Relaxed structures: Fm-3m TiC(100) on Fm-3m Au(111)

5 cells of TiC(100) on 6 of Au(111), with [011] along [10-1]; the film is strained by −1.2% and −5.0% in the plane and +1.6% along its normal. The learned potential PET-MAD placed the film on the substrate, for up to three pairs of terminations. DFT then relaxed up to 6 Å on each side of the interface, with the rest of the substrate held and the rest of the film rigid, and the same atoms of each slab alone.

The interface (30 Au, 30 C and 30 Ti atoms), relaxed in r2SCAN+rVV10:
90
Lattice="2.9074 0 0 0 15.107 0 0 0 36" pbc="T T F"
Au 0.002 1.676 6.516
Au 1.455 4.194 6.516
Au 0.002 6.712 6.516
Au 1.455 9.229 6.516
Au 0.002 11.747 6.516
Au 1.455 14.265 6.516
Au 1.454 2.514 8.944
Au 0 5.032 8.944
Au 1.454 7.55 8.944
Au 0 10.067 8.944
Au 1.454 12.585 8.944
Au 0 15.103 8.944
Au 1.454 0.839 11.315
Au 0 3.357 11.315
Au 1.454 5.875 11.315
Au 0 8.393 11.315
Au 1.454 10.911 11.315
Au 0 13.428 11.315
Au 1.457 9.081 13.587
Au 0.002 11.815 13.562
Au 1.456 14.311 13.583
Au 1.459 4.197 13.719
Au 0.005 1.744 13.771
Au 0.006 6.613 14.041
Au 0.007 10.217 15.755
Au 0.004 14.939 15.925
Au 1.46 12.547 16.02
Au 1.462 2.304 16.235
Au 1.464 5.116 16.288
Au 1.462 7.901 16.26
C 1.465 2.229 18.488
C 1.465 5.248 18.484
C 1.465 8.278 18.474
C 1.465 11.316 18.472
C 1.465 14.334 18.507
Ti 0.012 0.719 18.604
Ti 0.011 3.729 18.552
Ti 0.011 6.762 18.565
Ti 0.011 9.808 18.569
Ti 0.011 12.826 18.577
C 0.011 0.728 20.705
Ti 1.465 2.238 20.738
C 0.011 3.746 20.678
Ti 1.465 5.253 20.722
C 0.011 6.767 20.675
Ti 1.465 8.28 20.723
C 0.011 9.793 20.68
Ti 1.465 11.307 20.741
C 0.011 12.813 20.699
Ti 1.465 14.32 20.756
Ti 0.011 0.73 22.911
C 1.465 2.241 22.888
Ti 0.011 3.75 22.901
C 1.465 5.26 22.88
Ti 0.011 6.769 22.897
C 1.465 8.278 22.879
Ti 0.011 9.788 22.904
C 1.465 11.3 22.887
Ti 0.011 12.81 22.912
C 1.465 14.323 22.894
C 0.012 0.726 25.093
Ti 1.465 2.238 25.079
C 0.012 3.748 25.093
Ti 1.465 5.26 25.079
C 0.012 6.769 25.093
Ti 1.465 8.281 25.079
C 0.012 9.79 25.093
Ti 1.465 11.303 25.079
C 0.012 12.812 25.093
Ti 1.465 14.324 25.079
Ti 0.012 0.728 27.25
C 1.464 2.237 27.275
Ti 0.012 3.749 27.25
C 1.464 5.258 27.275
Ti 0.012 6.77 27.25
C 1.464 8.279 27.275
Ti 0.012 9.792 27.25
C 1.464 11.301 27.275
Ti 0.012 12.813 27.25
C 1.464 14.322 27.275
Ti 1.465 2.237 29.376
Ti 1.465 5.259 29.376
Ti 1.465 8.28 29.376
Ti 1.465 11.302 29.376
Ti 1.465 14.323 29.376
C 0.012 0.727 29.491
C 0.012 3.748 29.491
C 0.012 6.77 29.491
C 0.012 9.791 29.491
C 0.012 12.812 29.491

The strained slab of Fm-3m TiC(100) alone (30 C and 30 Ti atoms), relaxed in r2SCAN+rVV10:
60
Lattice="2.9074 0 0 0 15.107 0 0 0 24" pbc="T T F"
C 1.467 2.237 6.476
C 1.467 5.259 6.476
C 1.467 8.28 6.476
C 1.467 11.302 6.476
C 1.467 14.323 6.476
Ti 0.013 0.727 6.59
Ti 0.013 3.748 6.59
Ti 0.013 6.769 6.59
Ti 0.013 9.791 6.59
Ti 0.013 12.812 6.59
C 0.013 0.727 8.699
Ti 1.467 2.237 8.741
C 0.013 3.748 8.699
Ti 1.467 5.259 8.74
C 0.013 6.769 8.699
Ti 1.467 8.28 8.74
C 0.013 9.791 8.699
Ti 1.467 11.302 8.74
C 0.013 12.812 8.699
Ti 1.467 14.323 8.74
Ti 0.013 0.726 10.911
C 1.467 2.237 10.895
Ti 0.013 3.748 10.911
C 1.467 5.259 10.894
Ti 0.013 6.769 10.911
C 1.467 8.28 10.894
Ti 0.013 9.791 10.911
C 1.467 11.302 10.895
Ti 0.013 12.812 10.911
C 1.467 14.323 10.895
C 0.014 0.726 13.102
Ti 1.467 2.238 13.087
C 0.014 3.747 13.102
Ti 1.467 5.259 13.087
C 0.014 6.769 13.102
Ti 1.467 8.281 13.087
C 0.014 9.79 13.102
Ti 1.467 11.302 13.087
C 0.014 12.811 13.102
Ti 1.467 14.323 13.087
Ti 0.014 0.727 15.259
C 1.466 2.236 15.284
Ti 0.014 3.749 15.259
C 1.466 5.258 15.284
Ti 0.014 6.77 15.259
C 1.466 8.279 15.284
Ti 0.014 9.791 15.259
C 1.466 11.3 15.284
Ti 0.014 12.813 15.259
C 1.466 14.322 15.284
Ti 1.466 2.237 17.384
Ti 1.466 5.258 17.384
Ti 1.466 8.28 17.384
Ti 1.466 11.301 17.384
Ti 1.466 14.323 17.384
C 0.014 0.727 17.499
C 0.014 3.748 17.499
C 0.014 6.769 17.499
C 0.014 9.791 17.499
C 0.014 12.812 17.499
